Relaxed structures from a DFT study of these cases:
- a (001) superlattice of rutile TiO2 and GeO2; 1 and 1 cation planes in turn, stress-free
- rutile GeO2; stress-free

They can include metastable forms, forms that only their symmetry keeps from distorting, and reference structures, such as a clean host or a free molecule. Many lattices were held, and may come from another functional. Learned potentials proposed many of the starting structures, and made any amorphous part.

A crystal, started in the rutile structure (GeTiO4), relaxed in PBEsol with the lattice free:
{"group": "Cmmm", "cell": {"a": 6.402, "b": 6.427, "c": 2.89}, "sites": [["Ge", "2d", 0, 0, 0.5], ["O", "4h", 0.1991, 0.5, 0.5], ["O", "4i", 0, 0.1909, 0], ["Ti", "2b", 0, 0.5, 0]]}

A crystal, started in the rutile structure (GeTiO4), relaxed in r2SCAN+rVV10 with the lattice free:
{"group": "Cmmm", "cell": {"a": 6.37, "b": 6.406, "c": 2.895}, "sites": [["Ge", "2d", 0, 0, 0.5], ["O", "4h", 0.2001, 0.5, 0.5], ["O", "4i", 0, 0.1907, 0], ["Ti", "2b", 0, 0.5, 0]]}

A crystal, started in the rutile structure (GeTiO4), relaxed in LDA with the lattice free:
{"group": "Cmmm", "cell": {"a": 6.344, "b": 6.368, "c": 2.871}, "sites": [["Ge", "2d", 0, 0, 0.5], ["O", "4h", 0.1998, 0.5, 0.5], ["O", "4i", 0, 0.1913, 0], ["Ti", "2b", 0, 0.5, 0]]}
